Relaxed surfaces of Cu3Sn (Cmcm)

Miller indices refer to the conventional cell with roughly a = 5.5 Å, b = 38.2 Å, c = 4.3 Å. A slab's termination, or an adsorbate's site, needn't be the most stable one. Unless it was free, the lattice is the bulk crystal's, which may come from another functional.

A (010) slab (24 Cu and 8 Sn atoms), relaxed in r2SCAN with the first 16 atoms held:
32
Lattice="4.2796 0 0 0 5.4653 0 0 0 31.9822" pbc="T T F"
Sn 3.21 0 5.811
Cu 3.21 2.733 6.247
Cu 1.07 1.382 6.785
Cu 1.07 4.083 6.785
Cu 3.21 1.311 8.283
Cu 3.21 4.154 8.283
Cu 1.07 0 8.937
Sn 1.07 2.733 9.184
Sn 3.21 0 10.686
Cu 3.21 2.733 10.933
Cu 1.07 1.375 11.6
Cu 1.07 4.09 11.6
Cu 3.21 1.334 13.09
Cu 3.21 4.131 13.09
Cu 1.07 0 13.805
Sn 1.07 2.733 13.958
Sn 3.21 0 15.523
Cu 3.21 2.733 15.685
Cu 1.07 1.458 16.411
Cu 1.07 4.007 16.411
Cu 3.21 1.45 17.9
Cu 3.21 4.015 17.9
Cu 1.07 2.733 18.649
Sn 1.07 0 18.734
Sn 3.21 2.733 20.352
Cu 3.21 0 20.466
Cu 1.07 1.29 21.17
Cu 1.07 4.175 21.17
Cu 3.21 1.351 22.68
Cu 3.21 4.114 22.68
Cu 1.07 2.733 23.19
Sn 1.07 0 23.67

A (010) slab with H added as an adsorbate (48 Cu, 1 H and 16 Sn atoms), relaxed in r2SCAN with the first 32 atoms held:
65
Lattice="4.2796 5.4653 0 -4.2796 5.4653 0 0 0 31.9822" pbc="T T F"
Sn -3.21 5.465 5.797
Sn 1.07 5.465 5.797
Cu 1.07 2.733 6.261
Cu 1.07 8.198 6.261
Cu -1.07 4.106 6.79
Cu 3.21 4.106 6.79
Cu -1.07 6.825 6.79
Cu 3.21 6.825 6.79
Cu -3.21 4.166 8.286
Cu 1.07 4.166 8.286
Cu -3.21 6.765 8.286
Cu 1.07 6.765 8.286
Cu -1.07 5.465 8.98
Cu 3.21 5.465 8.98
Sn -1.07 2.733 9.146
Sn -1.07 8.198 9.146
Sn -3.21 5.465 10.709
Sn 1.07 5.465 10.709
Cu 1.07 2.733 10.901
Cu 1.07 8.198 10.901
Cu -1.07 1.436 11.593
Cu -1.07 4.03 11.593
Cu -1.07 6.901 11.593
Cu -1.07 9.495 11.593
Cu 1.07 1.436 13.094
Cu 1.07 4.03 13.094
Cu 1.07 6.901 13.094
Cu 1.07 9.495 13.094
Cu -1.07 2.733 13.785
Cu -1.07 8.198 13.785
Sn -1.07 5.465 13.977
Sn 3.21 5.465 13.977
Sn 1.071 2.733 15.502
Sn 1.069 8.198 15.499
Cu -3.21 5.469 15.719
Cu 1.07 5.462 15.719
Cu -1.07 4.112 16.402
Cu 3.21 4.115 16.401
Cu -1.069 6.815 16.401
Cu 3.209 6.818 16.402
Cu 1.069 1.394 17.895
Cu 1.069 4.071 17.895
Cu 1.071 6.858 17.889
Cu 1.071 9.538 17.889
Cu -1.075 2.733 18.605
Cu -1.062 8.198 18.594
Sn -1.071 5.466 18.77
Sn 3.209 5.464 18.77
Sn 1.066 2.733 20.29
Sn 1.069 8.198 20.321
Cu -3.209 5.475 20.572
Cu 1.07 5.455 20.572
Cu 3.209 4.148 21.16
Cu -1.076 4.154 21.171
Cu -1.071 6.782 21.16
Cu 3.203 6.777 21.171
Cu 1.045 1.362 22.718
Cu 1.045 4.103 22.718
Cu 1.022 6.864 22.727
Cu 1.022 9.532 22.727
Cu -1.121 2.733 23.207
Cu -1.135 8.198 23.245
Sn -1.095 5.444 23.625
Sn 3.185 5.487 23.625
H 1.408 2.733 23.654

A (010) slab with H added as an adsorbate (48 Cu, 1 H and 16 Sn atoms), relaxed in r2SCAN with the first 32 atoms held:
65
Lattice="4.2796 5.4653 0 -4.2796 5.4653 0 0 0 31.9822" pbc="T T F"
Sn -1.07 5.465 5.811
Sn 3.21 5.465 5.811
Cu -1.07 2.733 6.247
Cu -1.07 8.198 6.247
Cu 1.07 1.382 6.785
Cu 1.07 4.083 6.785
Cu 1.07 6.848 6.785
Cu 1.07 9.548 6.785
Cu -1.07 4.154 8.283
Cu 3.21 4.154 8.283
Cu -1.07 6.777 8.283
Cu 3.21 6.777 8.283
Cu -3.21 5.465 8.937
Cu 1.07 5.465 8.937
Sn 1.07 2.733 9.184
Sn 1.07 8.198 9.184
Sn -1.07 5.465 10.686
Sn 3.21 5.465 10.686
Cu -1.07 2.733 10.933
Cu -1.07 8.198 10.933
Cu 1.07 1.375 11.6
Cu 1.07 4.09 11.6
Cu 1.07 6.84 11.6
Cu 1.07 9.556 11.6
Cu -1.07 4.131 13.09
Cu 3.21 4.131 13.09
Cu -1.07 6.799 13.09
Cu 3.21 6.799 13.09
Cu -3.21 5.465 13.805
Cu 1.07 5.465 13.805
Sn 1.07 2.733 13.958
Sn 1.07 8.198 13.958
Sn -1.069 5.467 15.514
Sn 3.211 5.464 15.514
Cu -1.069 2.733 15.655
Cu -1.068 8.198 15.661
Cu 1.071 1.455 16.402
Cu 1.071 4.01 16.402
Cu 1.073 6.917 16.399
Cu 1.073 9.479 16.399
Cu -1.065 1.451 17.872
Cu -1.065 4.015 17.872
Cu -1.069 6.915 17.879
Cu -1.069 9.481 17.879
Cu 1.066 2.733 18.638
Cu 1.083 8.198 18.619
Sn -3.208 5.464 18.742
Sn 1.071 5.467 18.742
Sn -1.07 2.733 20.336
Sn -1.068 8.198 20.301
Cu -1.068 5.477 20.553
Cu 3.211 5.454 20.553
Cu -3.21 4.15 21.136
Cu 1.067 4.152 21.141
Cu -3.213 6.778 21.141
Cu 1.07 6.78 21.136
Cu -1.116 4.076 22.718
Cu 3.187 4.088 22.717
Cu -1.092 6.843 22.717
Cu 3.163 6.855 22.718
Cu 1.015 2.733 23.186
Cu 1.016 8.198 23.229
Sn 1.048 5.441 23.59
Sn -3.231 5.49 23.59
H -0.711 8.198 23.66

A (010) slab with H added as an adsorbate (48 Cu, 1 H and 16 Sn atoms), relaxed in r2SCAN with the first 32 atoms held:
65
Lattice="4.2796 5.4653 0 -4.2796 5.4653 0 0 0 31.9822" pbc="T T F"
Sn -3.21 5.465 5.797
Sn 1.07 5.465 5.797
Cu 1.07 2.733 6.261
Cu 1.07 8.198 6.261
Cu -1.07 4.106 6.79
Cu 3.21 4.106 6.79
Cu -1.07 6.825 6.79
Cu 3.21 6.825 6.79
Cu -3.21 4.166 8.286
Cu 1.07 4.166 8.286
Cu -3.21 6.765 8.286
Cu 1.07 6.765 8.286
Cu -1.07 5.465 8.98
Cu 3.21 5.465 8.98
Sn -1.07 2.733 9.146
Sn -1.07 8.198 9.146
Sn -3.21 5.465 10.709
Sn 1.07 5.465 10.709
Cu 1.07 2.733 10.901
Cu 1.07 8.198 10.901
Cu -1.07 1.436 11.593
Cu -1.07 4.03 11.593
Cu -1.07 6.901 11.593
Cu -1.07 9.495 11.593
Cu 1.07 1.436 13.094
Cu 1.07 4.03 13.094
Cu 1.07 6.901 13.094
Cu 1.07 9.495 13.094
Cu -1.07 2.733 13.785
Cu -1.07 8.198 13.785
Sn -1.07 5.465 13.977
Sn 3.21 5.465 13.977
Sn 1.07 2.733 15.504
Sn 1.07 8.198 15.5
Cu -3.21 5.468 15.72
Cu 1.07 5.462 15.72
Cu -1.07 4.114 16.402
Cu 3.21 4.114 16.402
Cu -1.07 6.817 16.402
Cu 3.21 6.817 16.402
Cu 1.07 1.395 17.896
Cu 1.07 4.071 17.896
Cu 1.07 6.858 17.889
Cu 1.07 9.538 17.889
Cu -1.077 2.733 18.6
Cu -1.063 8.198 18.6
Sn -1.07 5.465 18.77
Sn 3.21 5.465 18.77
Sn 1.07 2.733 20.292
Sn 1.07 8.198 20.316
Cu -3.21 5.471 20.568
Cu 1.07 5.46 20.568
Cu -1.074 4.149 21.167
Cu 3.214 4.149 21.167
Cu -1.065 6.782 21.167
Cu 3.205 6.782 21.167
Cu 1.07 4.128 22.707
Cu -3.21 6.803 22.707
Cu 1.07 6.877 22.73
Cu 1.07 9.519 22.73
Cu -1.02 2.733 23.231
Cu -1.12 8.198 23.231
H 1.07 2.733 23.641
Sn -1.07 5.465 23.625
Sn 3.21 5.465 23.625

A (010) slab with H added as an adsorbate (48 Cu, 1 H and 16 Sn atoms), relaxed in r2SCAN with the first 32 atoms held:
65
Lattice="4.2796 5.4653 0 -4.2796 5.4653 0 0 0 31.9822" pbc="T T F"
Sn -1.07 5.465 5.811
Sn 3.21 5.465 5.811
Cu -1.07 2.733 6.247
Cu -1.07 8.198 6.247
Cu 1.07 1.382 6.785
Cu 1.07 4.083 6.785
Cu 1.07 6.848 6.785
Cu 1.07 9.548 6.785
Cu -1.07 4.154 8.283
Cu 3.21 4.154 8.283
Cu -1.07 6.777 8.283
Cu 3.21 6.777 8.283
Cu -3.21 5.465 8.937
Cu 1.07 5.465 8.937
Sn 1.07 2.733 9.184
Sn 1.07 8.198 9.184
Sn -1.07 5.465 10.686
Sn 3.21 5.465 10.686
Cu -1.07 2.733 10.933
Cu -1.07 8.198 10.933
Cu 1.07 1.375 11.6
Cu 1.07 4.09 11.6
Cu 1.07 6.84 11.6
Cu 1.07 9.556 11.6
Cu -1.07 4.131 13.09
Cu 3.21 4.131 13.09
Cu -1.07 6.799 13.09
Cu 3.21 6.799 13.09
Cu -3.21 5.465 13.805
Cu 1.07 5.465 13.805
Sn 1.07 2.733 13.958
Sn 1.07 8.198 13.958
Sn -1.081 5.465 15.501
Sn 3.221 5.465 15.501
Cu -1.07 2.733 15.691
Cu -1.07 8.198 15.691
Cu 1.07 1.454 16.398
Cu 1.07 4.033 16.364
Cu 1.07 6.898 16.364
Cu 1.07 9.477 16.398
Cu -1.064 1.442 17.894
Cu -1.076 4.024 17.894
Cu -1.076 6.907 17.894
Cu -1.064 9.489 17.894
Cu 1.07 2.754 18.595
Cu 1.07 8.177 18.595
Sn 1.07 5.465 18.693
Sn -3.21 5.465 18.753
Sn -1.07 2.733 20.345
Sn -1.07 8.198 20.345
Cu -1.056 5.465 20.409
Cu 3.196 5.465 20.409
Cu 1.07 4.18 21.126
Cu 1.07 6.75 21.126
Cu -3.21 4.182 21.168
Cu -3.21 6.749 21.168
Cu -1.078 4.132 22.665
Cu 3.218 4.132 22.665
Cu -1.078 6.799 22.665
Cu 3.218 6.799 22.665
Cu 1.07 2.739 23.137
Cu 1.07 8.192 23.137
Sn 1.07 5.465 23.617
Sn -3.21 5.465 23.693
H -3.21 5.465 25.419
